Relaxed structures from a DFT study of an adlayer of CH on Rh(111)

They can include metastable forms and reference structures, such as a clean host or a free molecule. Learned potentials proposed many of the starting structures, and made any amorphous part.

A slab (C14H14Rh64), relaxed in rev-vdW-DF2 with the first 32 atoms held:
92
Lattice="10.7803 0 0 -5.3901 9.336 0 0 0 22.5" pbc="T T F"
Rh 0 1.556 6
Rh 2.695 1.556 6
Rh 5.39 1.556 6
Rh 8.085 1.556 6
Rh -1.347 3.89 6
Rh 1.347 3.89 6
Rh 4.043 3.89 6
Rh 6.738 3.89 6
Rh -2.695 6.224 6
Rh 0 6.224 6
Rh 2.695 6.224 6
Rh 5.39 6.224 6
Rh -4.043 8.558 6
Rh -1.348 8.558 6
Rh 1.348 8.558 6
Rh 4.043 8.558 6
Rh 1.347 0.778 8.2
Rh 4.043 0.778 8.2
Rh 6.738 0.778 8.2
Rh 9.433 0.778 8.2
Rh 0 3.112 8.2
Rh 2.695 3.112 8.2
Rh 5.39 3.112 8.2
Rh 8.085 3.112 8.2
Rh -1.347 5.446 8.2
Rh 1.347 5.446 8.2
Rh 4.043 5.446 8.2
Rh 6.738 5.446 8.2
Rh -2.695 7.78 8.2
Rh 0 7.78 8.2
Rh 2.695 7.78 8.2
Rh 5.39 7.78 8.2
Rh -1.333 2.326 10.378
Rh 1.355 2.333 10.361
Rh 4.039 2.331 10.36
Rh 6.732 2.325 10.376
Rh -2.69 4.678 10.376
Rh 0.014 4.671 10.366
Rh 2.699 4.665 10.385
Rh 5.386 4.67 10.366
Rh -4.042 7.006 10.36
Rh -1.339 7.005 10.362
Rh 1.353 6.999 10.386
Rh 4.048 7 10.385
Rh -5.386 9.33 10.361
Rh -2.69 9.333 10.371
Rh 0.001 9.327 10.362
Rh 2.699 9.322 10.366
Rh -0.012 1.563 12.644
Rh 5.39 1.57 12.643
Rh -2.707 6.217 12.643
Rh 2.689 1.575 12.739
Rh 8.081 1.615 12.66
Rh -1.401 3.864 12.66
Rh 1.307 3.892 12.724
Rh 4.066 3.896 12.729
Rh 6.776 3.868 12.66
Rh -0.029 6.202 12.726
Rh 2.684 6.23 12.737
Rh 5.397 6.201 12.729
Rh -4.062 8.554 12.739
Rh -1.345 8.557 12.737
Rh 1.352 8.594 12.726
Rh 4.021 8.592 12.724
C 2.687 0.005 13.947
C -0.03 0.078 13.922
C 5.399 0.083 13.918
C 8.073 0.14 13.927
C 1.265 2.321 13.922
C 4.109 2.323 13.922
C -0.127 4.608 13.927
C 5.498 4.606 13.931
C 2.683 4.654 13.935
C -4 6.95 13.922
C -1.415 6.953 13.918
C 1.315 7.021 13.933
C 4.048 7.02 13.935
C 8.077 3.116 13.96
H 2.684 0.006 15.048
H -0.019 0.104 15.022
H 5.383 0.114 15.018
H 8.074 0.145 15.028
H 1.247 2.299 15.022
H 4.122 2.297 15.022
H -0.131 4.605 15.028
H 2.677 4.645 15.036
H 5.499 4.605 15.032
H -3.971 6.951 15.022
H -1.45 6.952 15.018
H 1.304 7.027 15.034
H 4.054 7.029 15.036
H 8.08 3.114 15.061

A slab (C14H14Rh64), relaxed in rev-vdW-DF2 with the first 32 atoms held:
92
Lattice="10.7803 0 0 -5.3901 9.336 0 0 0 22.5" pbc="T T F"
Rh 0 1.556 6
Rh 2.695 1.556 6
Rh 5.39 1.556 6
Rh 8.085 1.556 6
Rh -1.347 3.89 6
Rh 1.347 3.89 6
Rh 4.043 3.89 6
Rh 6.738 3.89 6
Rh -2.695 6.224 6
Rh 0 6.224 6
Rh 2.695 6.224 6
Rh 5.39 6.224 6
Rh -4.043 8.558 6
Rh -1.348 8.558 6
Rh 1.348 8.558 6
Rh 4.043 8.558 6
Rh 1.347 0.778 8.2
Rh 4.043 0.778 8.2
Rh 6.738 0.778 8.2
Rh 9.433 0.778 8.2
Rh 0 3.112 8.2
Rh 2.695 3.112 8.2
Rh 5.39 3.112 8.2
Rh 8.085 3.112 8.2
Rh -1.347 5.446 8.2
Rh 1.347 5.446 8.2
Rh 4.043 5.446 8.2
Rh 6.738 5.446 8.2
Rh -2.695 7.78 8.2
Rh 0 7.78 8.2
Rh 2.695 7.78 8.2
Rh 5.39 7.78 8.2
Rh -1.34 2.333 10.35
Rh 6.737 2.332 10.348
Rh 2.7 0.001 10.376
Rh 1.354 2.328 10.379
Rh 4.044 2.328 10.377
Rh -2.69 4.668 10.395
Rh 0.008 4.662 10.369
Rh 2.7 4.665 10.38
Rh 5.392 4.662 10.364
Rh -4.036 7.002 10.361
Rh -1.346 7.002 10.36
Rh 1.348 6.997 10.364
Rh 4.049 6.997 10.365
Rh -5.385 9.332 10.366
Rh 0.005 9.331 10.367
Rh 2.702 9.333 10.402
Rh 8.073 1.547 12.634
Rh -1.387 3.891 12.649
Rh -0.04 1.561 12.719
Rh 2.685 1.56 12.746
Rh 5.409 1.567 12.717
Rh 1.317 3.904 12.736
Rh 4.054 3.904 12.739
Rh 6.767 3.897 12.657
Rh -2.705 6.202 12.657
Rh -0.011 6.23 12.714
Rh 2.688 6.241 12.714
Rh 5.386 6.228 12.714
Rh -4.065 8.554 12.742
Rh -1.341 8.556 12.739
Rh 1.363 8.581 12.651
Rh 4.014 8.573 12.65
C 1.31 2.338 13.945
C 4.056 2.338 13.946
C 6.806 2.363 13.898
C 9.338 2.365 13.896
C -0.11 4.66 13.915
C 2.682 4.683 13.937
C 5.475 4.657 13.919
C -4.005 6.95 13.925
C -1.404 6.953 13.92
C 1.347 7.079 13.909
C 4.021 7.075 13.913
C 0.071 9.332 13.92
C 5.295 9.329 13.923
C -2.704 9.326 13.951
H 1.292 2.336 15.045
H 4.07 2.334 15.046
H 6.813 2.374 15
H 9.325 2.377 14.997
H -0.127 4.649 15.016
H 5.487 4.65 15.02
H 2.678 4.694 15.038
H -3.995 6.948 15.026
H -1.42 6.952 15.021
H 1.326 7.088 15.009
H 4.038 7.084 15.014
H 0.072 9.323 15.021
H 5.289 9.318 15.024
H -2.706 9.318 15.052

A slab (C14H14Rh64), relaxed in rev-vdW-DF2 with the first 32 atoms held:
92
Lattice="10.7803 0 0 -5.3901 9.336 0 0 0 22.5" pbc="T T F"
Rh 0 1.556 6
Rh 2.695 1.556 6
Rh 5.39 1.556 6
Rh 8.085 1.556 6
Rh -1.347 3.89 6
Rh 1.347 3.89 6
Rh 4.043 3.89 6
Rh 6.738 3.89 6
Rh -2.695 6.224 6
Rh 0 6.224 6
Rh 2.695 6.224 6
Rh 5.39 6.224 6
Rh -4.043 8.558 6
Rh -1.348 8.558 6
Rh 1.348 8.558 6
Rh 4.043 8.558 6
Rh 1.347 0.778 8.2
Rh 4.043 0.778 8.2
Rh 6.738 0.778 8.2
Rh 9.433 0.778 8.2
Rh 0 3.112 8.2
Rh 2.695 3.112 8.2
Rh 5.39 3.112 8.2
Rh 8.085 3.112 8.2
Rh -1.347 5.446 8.2
Rh 1.347 5.446 8.2
Rh 4.043 5.446 8.2
Rh 6.738 5.446 8.2
Rh -2.695 7.78 8.2
Rh 0 7.78 8.2
Rh 2.695 7.78 8.2
Rh 5.39 7.78 8.2
Rh 2.698 4.666 10.313
Rh 2.695 0.01 10.379
Rh -1.343 2.333 10.377
Rh 1.355 2.349 10.371
Rh 4.041 2.346 10.371
Rh 6.74 2.333 10.379
Rh -2.691 4.666 10.38
Rh 0.017 4.666 10.368
Rh 5.379 4.664 10.371
Rh -1.339 6.997 10.375
Rh 1.358 6.989 10.368
Rh 4.033 6.987 10.371
Rh 6.73 6.996 10.379
Rh -5.388 9.334 10.38
Rh 0.004 9.333 10.38
Rh 2.698 9.333 10.377
Rh 1.359 3.916 12.621
Rh 4.001 3.914 12.623
Rh 2.679 6.201 12.621
Rh 2.684 1.543 12.677
Rh -0.035 6.245 12.676
Rh 5.396 6.24 12.677
Rh 0.005 1.587 12.757
Rh 5.36 1.586 12.76
Rh 8.07 1.565 12.766
Rh -1.333 3.906 12.757
Rh 6.696 3.902 12.759
Rh -2.712 6.216 12.783
Rh 1.342 8.537 12.757
Rh 4.018 8.538 12.757
Rh -4.071 8.574 12.78
Rh -1.348 8.577 12.783
C 0.128 3.199 13.942
C 5.238 3.2 13.944
C 2.679 4.677 13.895
C 2.685 7.626 13.942
C 1.384 0.845 13.962
C 3.982 0.847 13.966
C 6.711 0.775 13.967
C 9.435 0.776 13.964
C 8.075 3.137 13.966
C -1.285 5.467 13.964
C 6.648 5.465 13.966
C 0.013 7.715 13.965
C 5.351 7.715 13.962
C -2.709 7.788 13.987
H 0.163 3.217 15.042
H 5.209 3.217 15.045
H 2.676 4.68 14.996
H 2.687 7.586 15.042
H 1.417 0.844 15.062
H 3.953 0.847 15.066
H 6.705 0.766 15.068
H 9.449 0.768 15.065
H 8.079 3.147 15.068
H -1.263 5.491 15.065
H 6.634 5.489 15.066
H 0.002 7.685 15.065
H 5.368 7.686 15.062
H -2.706 7.787 15.089

A slab (C14H14Rh64), relaxed in rev-vdW-DF2 with the first 32 atoms held:
92
Lattice="10.7803 0 0 -5.3901 9.336 0 0 0 22.5" pbc="T T F"
Rh 0 1.556 6
Rh 2.695 1.556 6
Rh 5.39 1.556 6
Rh 8.085 1.556 6
Rh -1.347 3.89 6
Rh 1.347 3.89 6
Rh 4.043 3.89 6
Rh 6.738 3.89 6
Rh -2.695 6.224 6
Rh 0 6.224 6
Rh 2.695 6.224 6
Rh 5.39 6.224 6
Rh -4.043 8.558 6
Rh -1.348 8.558 6
Rh 1.348 8.558 6
Rh 4.043 8.558 6
Rh 1.347 0.778 8.2
Rh 4.043 0.778 8.2
Rh 6.738 0.778 8.2
Rh 9.433 0.778 8.2
Rh 0 3.112 8.2
Rh 2.695 3.112 8.2
Rh 5.39 3.112 8.2
Rh 8.085 3.112 8.2
Rh -1.347 5.446 8.2
Rh 1.347 5.446 8.2
Rh 4.043 5.446 8.2
Rh 6.738 5.446 8.2
Rh -2.695 7.78 8.2
Rh 0 7.78 8.2
Rh 2.695 7.78 8.2
Rh 5.39 7.78 8.2
Rh 8.095 0.008 10.372
Rh -1.342 2.337 10.36
Rh 1.353 2.331 10.38
Rh 4.048 2.332 10.381
Rh 6.741 2.342 10.361
Rh 0 4.662 10.36
Rh 2.704 4.663 10.367
Rh 5.394 4.667 10.379
Rh 8.083 4.669 10.373
Rh -4.04 6.999 10.379
Rh -1.353 6.995 10.361
Rh 1.345 6.989 10.372
Rh 4.049 6.998 10.357
Rh -5.382 9.33 10.367
Rh -2.69 9.332 10.381
Rh 0.011 9.33 10.365
Rh 8.069 1.529 12.64
Rh 0.016 6.251 12.64
Rh 2.648 6.264 12.643
Rh 1.37 8.545 12.564
Rh 3.984 8.579 12.643
Rh 5.401 1.532 12.722
Rh -0.026 1.557 12.703
Rh 2.692 1.558 12.738
Rh -1.355 3.894 12.729
Rh 1.334 3.912 12.702
Rh 4.018 3.907 12.737
Rh 6.718 3.889 12.747
Rh -2.704 6.242 12.747
Rh -4.07 8.571 12.737
Rh -1.321 8.561 12.722
Rh 5.33 6.259 12.754
C 4.055 2.334 13.941
C 6.782 2.273 13.921
C 9.36 2.289 13.902
C 1.318 2.351 13.923
C 0.003 4.753 13.902
C 2.647 4.769 13.91
C -1.273 6.994 13.921
C 3.87 7.101 13.92
C 0.158 9.245 13.893
C -2.689 9.325 13.941
C 5.279 9.327 13.911
C 5.364 4.69 13.956
C 8.078 4.672 13.952
C 6.705 7.013 13.956
H 4.068 2.335 15.041
H 6.806 2.267 15.022
H 9.337 2.283 15.002
H 1.298 2.363 15.024
H -0.004 4.776 15.003
H 2.647 4.788 15.011
H -1.256 6.977 15.022
H 3.89 7.09 15.021
H 0.19 9.226 14.994
H -2.683 9.313 15.041
H 5.262 9.317 15.011
H -2.696 4.669 15.053
H 5.364 4.688 15.057
H 6.707 7.015 15.057

A slab (C16H16Rh64), relaxed in rev-vdW-DF2 with the first 32 atoms held:
96
Lattice="10.7803 0 0 -5.3901 9.336 0 0 0 22.5" pbc="T T F"
Rh 0 1.556 6
Rh 2.695 1.556 6
Rh 5.39 1.556 6
Rh 8.085 1.556 6
Rh -1.347 3.89 6
Rh 1.347 3.89 6
Rh 4.043 3.89 6
Rh 6.738 3.89 6
Rh -2.695 6.224 6
Rh 0 6.224 6
Rh 2.695 6.224 6
Rh 5.39 6.224 6
Rh -4.043 8.558 6
Rh -1.348 8.558 6
Rh 1.348 8.558 6
Rh 4.043 8.558 6
Rh 1.347 0.778 8.2
Rh 4.043 0.778 8.2
Rh 6.738 0.778 8.2
Rh 9.433 0.778 8.2
Rh 0 3.112 8.2
Rh 2.695 3.112 8.2
Rh 5.39 3.112 8.2
Rh 8.085 3.112 8.2
Rh -1.347 5.446 8.2
Rh 1.347 5.446 8.2
Rh 4.043 5.446 8.2
Rh 6.738 5.446 8.2
Rh -2.695 7.78 8.2
Rh 0 7.78 8.2
Rh 2.695 7.78 8.2
Rh 5.39 7.78 8.2
Rh -1.342 2.33 10.366
Rh 1.353 2.33 10.366
Rh 4.048 2.33 10.366
Rh 6.743 2.33 10.366
Rh -2.69 4.664 10.366
Rh 0.005 4.663 10.366
Rh 2.701 4.664 10.366
Rh 5.396 4.664 10.366
Rh -4.037 6.998 10.366
Rh -1.342 6.998 10.366
Rh 1.353 6.998 10.366
Rh 4.048 6.998 10.366
Rh -5.385 9.332 10.366
Rh -2.69 9.332 10.366
Rh 0.006 9.332 10.366
Rh 2.701 9.332 10.366
Rh -0.013 1.563 12.705
Rh 2.682 1.563 12.705
Rh 5.377 1.563 12.705
Rh 8.072 1.563 12.705
Rh -1.361 3.897 12.705
Rh 1.334 3.897 12.704
Rh 4.029 3.897 12.705
Rh 6.724 3.897 12.705
Rh -2.708 6.231 12.705
Rh -0.013 6.231 12.705
Rh 2.682 6.231 12.703
Rh 5.377 6.231 12.705
Rh -4.056 8.565 12.705
Rh -1.361 8.565 12.705
Rh 1.334 8.565 12.705
Rh 4.029 8.565 12.704
C 2.681 0.007 13.92
C 5.376 0.008 13.92
C 8.071 0.007 13.92
C 10.766 0.007 13.92
C 1.333 2.342 13.92
C 4.028 2.342 13.92
C 6.723 2.342 13.92
C 9.418 2.342 13.92
C -0.014 4.676 13.919
C 2.681 4.676 13.919
C 5.376 4.676 13.92
C 8.071 4.676 13.92
C -1.362 7.01 13.92
C 1.334 7.009 13.919
C 4.028 7.01 13.919
C 6.723 7.01 13.92
H 2.677 0.01 15.021
H 5.372 0.01 15.021
H 8.068 0.009 15.02
H 10.762 0.009 15.02
H 1.33 2.344 15.02
H 4.025 2.344 15.021
H 6.72 2.344 15.021
H 9.415 2.344 15.021
H -0.017 4.678 15.02
H 2.677 4.678 15.019
H 5.372 4.678 15.021
H 8.068 4.678 15.02
H -1.365 7.011 15.02
H 1.331 7.011 15.02
H 4.023 7.012 15.019
H 6.72 7.012 15.021

A slab (C16H16Rh64), relaxed in rev-vdW-DF2 with the first 32 atoms held:
96
Lattice="10.7803 0 0 -5.3901 9.336 0 0 0 22.5" pbc="T T F"
Rh 0 1.556 6
Rh 2.695 1.556 6
Rh 5.39 1.556 6
Rh 8.085 1.556 6
Rh -1.347 3.89 6
Rh 1.347 3.89 6
Rh 4.043 3.89 6
Rh 6.738 3.89 6
Rh -2.695 6.224 6
Rh 0 6.224 6
Rh 2.695 6.224 6
Rh 5.39 6.224 6
Rh -4.043 8.558 6
Rh -1.348 8.558 6
Rh 1.348 8.558 6
Rh 4.043 8.558 6
Rh 1.347 0.778 8.2
Rh 4.043 0.778 8.2
Rh 6.738 0.778 8.2
Rh 9.433 0.778 8.2
Rh 0 3.112 8.2
Rh 2.695 3.112 8.2
Rh 5.39 3.112 8.2
Rh 8.085 3.112 8.2
Rh -1.347 5.446 8.2
Rh 1.347 5.446 8.2
Rh 4.043 5.446 8.2
Rh 6.738 5.446 8.2
Rh -2.695 7.78 8.2
Rh 0 7.78 8.2
Rh 2.695 7.78 8.2
Rh 5.39 7.78 8.2
Rh 0.001 0 10.367
Rh 2.696 0 10.367
Rh 5.391 0 10.367
Rh 8.086 0 10.367
Rh -1.347 2.334 10.367
Rh 1.348 2.334 10.367
Rh 4.043 2.334 10.367
Rh 6.738 2.334 10.367
Rh -2.694 4.668 10.367
Rh 0.001 4.668 10.367
Rh 2.696 4.668 10.367
Rh 5.391 4.668 10.367
Rh -4.042 7.002 10.367
Rh -1.347 7.002 10.367
Rh 1.348 7.002 10.367
Rh 4.043 7.002 10.367
Rh -0.027 1.572 12.73
Rh 2.668 1.571 12.73
Rh 5.363 1.571 12.73
Rh 8.058 1.572 12.73
Rh -1.375 3.905 12.73
Rh 1.32 3.906 12.731
Rh 4.016 3.906 12.731
Rh 6.71 3.906 12.73
Rh -2.722 6.24 12.73
Rh -0.027 6.24 12.73
Rh 2.668 6.24 12.731
Rh 5.363 6.24 12.73
Rh -4.069 8.574 12.73
Rh -1.374 8.573 12.73
Rh 1.321 8.574 12.73
Rh 4.016 8.573 12.731
C 1.322 0.793 13.948
C 4.017 0.792 13.947
C 6.712 0.793 13.947
C 9.407 0.793 13.947
C -0.026 3.127 13.948
C 2.67 3.127 13.948
C 5.365 3.127 13.947
C 8.06 3.127 13.947
C -1.373 5.461 13.948
C 1.322 5.461 13.948
C 4.017 5.461 13.948
C 6.712 5.46 13.947
C -2.72 7.795 13.947
C -0.025 7.795 13.947
C 2.67 7.795 13.948
C 5.365 7.795 13.948
H 1.326 0.79 15.048
H 4.021 0.79 15.048
H 6.716 0.79 15.048
H 9.411 0.791 15.048
H -0.021 3.124 15.049
H 2.674 3.124 15.048
H 5.369 3.124 15.048
H 8.063 3.124 15.048
H -1.369 5.459 15.048
H 1.326 5.458 15.049
H 4.022 5.458 15.049
H 6.717 5.458 15.048
H -2.716 7.792 15.048
H -0.021 7.793 15.048
H 2.673 7.792 15.048
H 5.369 7.792 15.048
